Relaxed structures: Fm-3m KCl(100) on Ia-3 Sc2O3(100)

5 cells of KCl(100) on 1 of Sc2O3(100), with [031] along [001]; the film is strained by −0.3% and −0.3% in the plane and +0.3% along its normal. The learned potential PET-MAD placed the film on the substrate, for up to three pairs of terminations. DFT then relaxed up to 6 Å on each side of the interface, with the rest of the substrate held and the rest of the film rigid, and the same atoms of each slab alone.

The interface (30 Cl, 30 K, 96 O and 64 Sc atoms), relaxed in r2SCAN+rVV10:
220
Lattice="9.8413 0 0 0 9.8413 0 0 0 51.84" pbc="T T F"
O 8.388 6.138 6.767
Sc 9.37 7.322 7.93
Sc 4.569 7.184 7.958
Sc 7.641 4.934 8.145
Sc 2.415 0.118 8.286
O 1.343 8.156 8.479
O 6.145 6.564 8.75
O 3.66 1.528 8.773
O 8.879 3.501 8.835
O 3.496 5.941 8.868
O 8.446 8.693 8.929
O 6.584 0.968 8.965
O 3.908 8.7 8.983
O 6.215 3.91 9.227
O 1.175 1.056 9.384
O 8.749 6.106 9.425
Sc 7.415 2.397 9.939
Sc 5.095 0.454 9.978
Sc 5.031 5.153 10.171
Sc 2.434 7.289 10.16
Sc 7.355 7.495 10.232
Sc 9.763 9.535 10.219
Sc 2.573 2.319 10.268
Sc 9.694 4.529 10.329
O 8.801 1.177 11.144
O 3.891 3.724 11.111
O 1.097 6.072 11.082
O 5.934 8.697 11.111
O 1.197 3.401 11.44
O 1.532 8.728 11.39
O 3.427 1.044 11.479
O 6.106 1.559 11.54
O 8.313 3.835 11.525
O 6.449 6.015 11.463
O 3.746 6.428 11.533
O 8.649 8.365 11.624
Sc 7.33 0.061 12.274
Sc 2.495 4.914 12.261
Sc 4.619 2.433 12.625
Sc 9.478 2.442 12.627
Sc 0.35 7.385 12.624
Sc 5.262 7.389 12.606
Sc 7.369 4.925 12.984
Sc 2.473 9.826 12.961
O 1.17 1.522 13.678
O 6.091 3.399 13.678
O 8.671 6.442 13.678
O 3.75 8.32 13.678
O 8.32 1.066 13.782
O 3.399 3.855 13.782
O 1.522 5.987 13.782
O 6.442 8.775 13.782
O 3.855 1.17 14.133
O 8.775 3.75 14.133
O 5.987 6.091 14.133
O 1.066 8.671 14.133
Sc 0 0.351 15.072
Sc 2.46 2.46 15.072
Sc 7.381 2.46 15.072
Sc 4.921 4.57 15.072
Sc 0 5.272 15.072
Sc 2.46 7.381 15.072
Sc 7.381 7.381 15.072
Sc 4.921 9.49 15.072
O 5.987 1.17 16.011
O 1.066 3.75 16.011
O 3.855 6.091 16.011
O 8.775 8.671 16.011
O 1.522 1.066 16.362
O 6.442 3.855 16.362
O 8.32 5.987 16.362
O 3.399 8.775 16.362
O 8.671 1.522 16.466
O 3.75 3.399 16.466
O 1.17 6.442 16.466
O 6.091 8.32 16.466
Sc 7.381 0 17.181
Sc 2.46 4.921 17.181
Sc 0.351 2.46 17.532
Sc 5.272 2.46 17.532
Sc 4.57 7.381 17.532
Sc 9.49 7.381 17.532
Sc 2.46 0 17.884
Sc 7.381 4.921 17.884
O 3.75 1.522 18.598
O 8.671 3.399 18.598
O 6.091 6.442 18.598
O 1.17 8.32 18.598
O 6.442 1.066 18.703
O 1.522 3.855 18.703
O 3.399 5.987 18.703
O 8.32 8.775 18.703
O 1.066 1.17 19.054
O 5.987 3.75 19.054
O 8.775 6.091 19.054
O 3.855 8.671 19.054
Sc 4.921 0.351 19.993
Sc 2.46 2.46 19.993
Sc 7.381 2.46 19.993
Sc 0 4.57 19.993
Sc 4.921 5.272 19.993
Sc 2.46 7.381 19.993
Sc 7.381 7.381 19.993
Sc 0 9.49 19.993
O 8.775 1.17 20.931
O 3.855 3.75 20.931
O 1.066 6.091 20.931
O 5.987 8.671 20.931
O 3.399 1.066 21.283
O 8.32 3.855 21.283
O 6.442 5.987 21.283
O 1.522 8.775 21.283
O 6.091 1.522 21.387
O 1.17 3.399 21.387
O 3.75 6.442 21.387
O 8.671 8.32 21.387
Sc 7.367 0.031 22.09
Sc 2.48 4.901 22.082
Sc 0.36 7.393 22.435
Sc 5.24 7.402 22.438
Sc 4.563 2.451 22.473
Sc 9.485 2.467 22.452
Sc 7.353 4.927 22.816
Sc 2.49 9.81 22.795
O 1.188 1.494 23.451
O 6.083 3.424 23.485
O 1.545 5.987 23.543
O 3.739 8.286 23.521
O 3.386 3.817 23.64
O 8.668 6.445 23.63
O 6.41 8.819 23.571
O 8.301 1.111 23.654
O 1.049 8.653 23.931
O 3.869 1.147 23.967
O 8.742 3.764 23.974
O 5.964 6.137 23.968
Sc 0.155 5.266 24.734
Sc 0.038 0.302 24.799
Sc 7.32 7.585 24.787
Sc 2.473 2.358 24.922
Sc 7.344 2.53 24.917
Sc 4.846 4.678 24.901
Sc 2.493 7.378 25.018
Sc 4.77 9.427 25.057
O 1.09 3.715 25.665
O 8.657 8.843 25.756
O 5.96 1.178 25.93
O 3.634 5.907 25.888
O 1.337 1.082 26.134
O 6.334 3.918 26.099
O 3.307 8.755 26.141
O 0.944 6.384 26.219
O 6.154 8.321 26.225
O 3.627 3.236 26.523
O 8.41 1.767 26.68
Sc 7.35 9.756 26.891
Sc 2.145 4.932 26.975
Sc 0.386 2.426 27.22
Sc 5.337 2.655 27.188
K 1.239 8.696 27.77
K 4.885 7.284 28.072
O 0.971 3.952 28.279
Cl 5.081 0.792 28.976
K 9.16 5.698 29.131
Cl 7.968 8.598 29.109
Cl 5.972 4.21 29.267
Cl 2.457 6.327 29.376
Cl 0.768 1.173 29.559
K 2.977 3.201 29.759
K 7.772 1.832 29.882
Cl 9.216 5.093 32.252
K 4.293 0.199 32.457
K 2.374 6.221 32.51
K 8.259 8.161 32.469
K 0.437 2.133 32.644
K 6.223 4.286 32.569
Cl 5.337 7.181 32.569
Cl 7.243 1.295 32.687
Cl 3.333 3.198 32.68
Cl 1.356 9.07 32.68
Cl 4.315 0.258 35.695
K 7.268 1.242 35.695
Cl 0.379 2.226 35.695
K 3.331 3.21 35.695
Cl 6.283 4.194 35.695
K 9.236 5.178 35.695
Cl 2.347 6.162 35.695
K 5.299 7.147 35.695
Cl 8.252 8.131 35.695
K 1.363 9.115 35.695
K 4.315 0.258 38.825
Cl 7.268 1.242 38.825
K 0.379 2.226 38.825
Cl 3.331 3.21 38.825
K 6.283 4.194 38.825
Cl 9.236 5.178 38.825
K 2.347 6.162 38.825
Cl 5.299 7.147 38.825
K 8.252 8.131 38.825
Cl 1.363 9.115 38.825
Cl 4.312 0.26 41.956
K 7.28 1.235 41.957
Cl 0.375 2.228 41.956
K 3.343 3.203 41.957
Cl 6.28 4.196 41.956
K 9.248 5.171 41.957
Cl 2.344 6.165 41.956
K 5.312 7.139 41.957
Cl 8.248 8.133 41.956
K 1.375 9.108 41.957
K 4.317 0.259 45.064
Cl 7.269 1.246 45.081
K 0.381 2.227 45.064
Cl 3.332 3.214 45.081
K 6.285 4.196 45.064
Cl 9.237 5.182 45.081
K 2.349 6.164 45.064
Cl 5.3 7.15 45.081
K 8.254 8.132 45.064
Cl 1.364 9.119 45.081

The strained slab of Fm-3m KCl(100) alone (30 Cl and 30 K atoms), relaxed in r2SCAN+rVV10:
60
Lattice="9.8413 0 0 0 9.8413 0 0 0 28.8" pbc="T T F"
Cl 4.309 0.277 6.582
K 7.266 1.266 6.607
Cl 0.377 2.251 6.606
K 3.332 3.23 6.609
Cl 6.283 4.216 6.59
K 9.235 5.201 6.617
Cl 2.345 6.183 6.583
K 5.298 7.168 6.614
Cl 8.248 8.153 6.586
K 1.36 9.129 6.616
K 4.309 0.274 9.7
Cl 7.26 1.257 9.707
K 0.377 2.239 9.714
Cl 3.328 3.224 9.708
K 6.288 4.211 9.703
Cl 9.233 5.193 9.708
K 2.345 6.173 9.701
Cl 5.293 7.163 9.705
K 8.244 8.145 9.701
Cl 1.353 9.128 9.714
Cl 4.312 0.268 12.831
K 7.264 1.252 12.831
Cl 0.375 2.236 12.831
K 3.328 3.221 12.831
Cl 6.28 4.205 12.831
K 9.232 5.189 12.831
Cl 2.343 6.173 12.831
K 5.296 7.157 12.831
Cl 8.248 8.141 12.831
K 1.359 9.126 12.831
K 4.312 0.268 15.962
Cl 7.264 1.252 15.962
K 0.375 2.236 15.962
Cl 3.328 3.221 15.962
K 6.28 4.205 15.962
Cl 9.232 5.189 15.962
K 2.343 6.173 15.962
Cl 5.296 7.157 15.962
K 8.248 8.141 15.962
Cl 1.359 9.126 15.962
Cl 4.308 0.271 19.093
K 7.276 1.245 19.093
Cl 0.372 2.239 19.093
K 3.34 3.214 19.093
Cl 6.277 4.207 19.093
K 9.245 5.182 19.093
Cl 2.34 6.175 19.093
K 5.308 7.15 19.093
Cl 8.245 8.144 19.093
K 1.372 9.118 19.093
K 4.314 0.27 22.201
Cl 7.265 1.256 22.218
K 0.377 2.238 22.201
Cl 3.329 3.224 22.218
K 6.282 4.206 22.201
Cl 9.233 5.193 22.218
K 2.345 6.174 22.201
Cl 5.297 7.161 22.218
K 8.25 8.143 22.201
Cl 1.36 9.129 22.218

The interface (30 Cl, 30 K, 96 O and 64 Sc atoms), relaxed in r2SCAN+rVV10:
220
Lattice="9.8413 0 0 0 9.8413 0 0 0 53.76" pbc="T T F"
O 6.272 3.726 7.415
O 8.486 6.121 7.414
Sc 7.379 4.925 8.531
Sc 5.436 2.523 8.574
Sc 9.33 7.316 8.578
Sc 2.461 0.001 8.984
O 3.631 1.706 9.263
O 1.294 8.139 9.261
O 6.395 1.089 9.564
O 8.736 3.509 9.569
O 6.023 6.335 9.568
O 8.369 8.752 9.565
O 1.22 0.989 10.07
O 6.046 3.674 10.086
O 8.712 6.167 10.086
O 3.703 8.853 10.071
Sc 7.507 2.391 10.737
Sc 7.256 7.45 10.738
Sc 5.036 0.363 10.842
Sc 9.727 9.479 10.843
Sc 2.496 2.328 10.936
Sc 2.428 7.515 10.937
Sc 9.573 4.614 10.957
Sc 5.191 5.227 10.958
O 8.817 1.152 11.82
O 3.816 3.744 11.762
O 1.106 6.099 11.761
O 5.946 8.691 11.821
O 3.425 1.072 12.143
O 1.144 3.413 12.072
O 3.778 6.429 12.072
O 1.496 8.77 12.143
O 8.262 3.804 12.223
O 6.502 6.04 12.223
O 6.117 1.499 12.271
O 8.647 8.345 12.271
Sc 2.46 4.919 12.889
Sc 7.38 0 12.974
Sc 9.483 2.446 13.305
Sc 4.604 2.463 13.3
Sc 0.318 7.379 13.3
Sc 5.28 7.397 13.305
Sc 2.46 0 13.674
Sc 7.38 4.921 13.706
O 1.17 1.522 14.365
O 6.091 3.399 14.365
O 8.671 6.442 14.365
O 3.75 8.32 14.365
O 8.32 1.066 14.469
O 3.399 3.855 14.469
O 1.522 5.987 14.469
O 6.442 8.775 14.469
O 3.855 1.17 14.82
O 8.775 3.75 14.82
O 5.987 6.091 14.82
O 1.066 8.671 14.82
Sc 0 0.351 15.759
Sc 2.46 2.46 15.759
Sc 7.381 2.46 15.759
Sc 4.921 4.57 15.759
Sc 0 5.272 15.759
Sc 2.46 7.381 15.759
Sc 7.381 7.381 15.759
Sc 4.921 9.49 15.759
O 5.987 1.17 16.698
O 1.066 3.75 16.698
O 3.855 6.091 16.698
O 8.775 8.671 16.698
O 1.522 1.066 17.049
O 6.442 3.855 17.049
O 8.32 5.987 17.049
O 3.399 8.775 17.049
O 8.671 1.522 17.154
O 3.75 3.399 17.154
O 1.17 6.442 17.154
O 6.091 8.32 17.154
Sc 7.381 0 17.868
Sc 2.46 4.921 17.868
Sc 0.351 2.46 18.22
Sc 5.272 2.46 18.22
Sc 4.57 7.381 18.22
Sc 9.49 7.381 18.22
Sc 2.46 0 18.571
Sc 7.381 4.921 18.571
O 3.75 1.522 19.286
O 8.671 3.399 19.286
O 6.091 6.442 19.286
O 1.17 8.32 19.286
O 6.442 1.066 19.39
O 1.522 3.855 19.39
O 3.399 5.987 19.39
O 8.32 8.775 19.39
O 1.066 1.17 19.741
O 5.987 3.75 19.741
O 8.775 6.091 19.741
O 3.855 8.671 19.741
Sc 4.921 0.351 20.68
Sc 2.46 2.46 20.68
Sc 7.381 2.46 20.68
Sc 0 4.57 20.68
Sc 4.921 5.272 20.68
Sc 2.46 7.381 20.68
Sc 7.381 7.381 20.68
Sc 0 9.49 20.68
O 8.775 1.17 21.619
O 3.855 3.75 21.619
O 1.066 6.091 21.619
O 5.987 8.671 21.619
O 3.399 1.066 21.97
O 8.32 3.855 21.97
O 6.442 5.987 21.97
O 1.522 8.775 21.97
O 6.091 1.522 22.074
O 1.17 3.399 22.074
O 3.75 6.442 22.074
O 8.671 8.32 22.074
Sc 2.46 4.921 22.72
Sc 7.381 0 22.762
Sc 4.571 2.442 23.142
Sc 9.512 2.461 23.145
Sc 0.349 7.399 23.142
Sc 5.25 7.381 23.145
Sc 2.46 0 23.48
Sc 7.381 4.921 23.555
O 1.183 1.507 24.178
O 3.35 3.831 24.215
O 1.57 6.011 24.216
O 3.737 8.335 24.178
O 8.339 1.047 24.301
O 6.423 8.795 24.301
O 6.07 3.41 24.363
O 8.692 6.431 24.364
O 3.896 1.151 24.623
O 1.025 8.69 24.623
O 8.73 3.733 24.673
O 6.032 6.109 24.672
Sc 7.418 2.289 25.535
Sc 4.691 4.624 25.471
Sc 0.23 5.218 25.473
Sc 7.344 7.552 25.534
Sc 0.081 0.358 25.643
Sc 2.539 2.417 25.634
Sc 2.381 7.425 25.634
Sc 4.84 9.483 25.642
O 1.105 3.681 26.383
O 3.816 6.161 26.383
O 6.112 1.033 26.478
O 8.651 8.807 26.477
O 3.858 3.46 26.839
O 1.065 6.381 26.841
O 1.553 1.077 26.866
O 3.368 8.765 26.865
O 8.653 1.675 27.087
O 6.109 8.165 27.087
Sc 7.381 -0.001 27.591
Sc 2.463 4.92 27.674
Sc 0.618 2.372 28.004
Sc 4.304 7.469 28.003
O 1.738 3.609 28.961
O 3.192 6.227 28.964
K 3.918 1.822 29.078
K 1.006 8.015 29.089
Cl 7.382 9.834 30.04
Cl 0.761 1.042 30.22
Cl 4.148 8.801 30.217
Cl 5.45 4 30.741
Cl 9.298 5.828 30.731
K 8.243 2.938 30.875
K 6.5 6.89 30.871
K 2.455 4.915 31.011
K 7.369 0.002 33.821
K 1.502 1.867 33.785
K 3.397 7.981 33.786
Cl 4.45 1.003 33.899
Cl 8.403 2.94 33.869
K 5.403 3.903 33.869
K 9.339 5.944 33.865
Cl 6.338 6.906 33.866
Cl 0.449 8.844 33.896
Cl 2.45 4.925 33.97
Cl 7.367 0.003 36.978
K 4.415 0.988 36.978
Cl 1.463 1.972 36.978
K 8.352 2.956 36.978
Cl 5.399 3.94 36.978
K 2.447 4.924 36.978
Cl 9.336 5.908 36.978
K 6.383 6.892 36.978
Cl 3.431 7.876 36.978
K 0.479 8.861 36.978
K 7.367 0.003 40.109
Cl 4.415 0.988 40.109
K 1.463 1.972 40.109
Cl 8.352 2.956 40.109
K 5.399 3.94 40.109
Cl 2.447 4.924 40.109
K 9.336 5.908 40.109
Cl 6.383 6.892 40.109
K 3.431 7.876 40.109
Cl 0.479 8.861 40.109
Cl 7.364 0.001 43.239
K 4.428 0.995 43.24
Cl 1.459 1.969 43.239
K 8.364 2.963 43.24
Cl 5.396 3.938 43.239
K 2.459 4.931 43.24
Cl 9.332 5.906 43.239
K 6.396 6.899 43.24
Cl 3.428 7.874 43.239
K 0.491 8.868 43.24
K 7.37 0.002 46.347
K 1.465 1.97 46.347
K 5.401 3.939 46.347
K 9.338 5.907 46.347
K 3.433 7.875 46.347
Cl 4.416 0.984 46.365
Cl 8.353 2.952 46.365
Cl 2.448 4.92 46.365
Cl 6.385 6.889 46.365
Cl 0.48 8.857 46.365
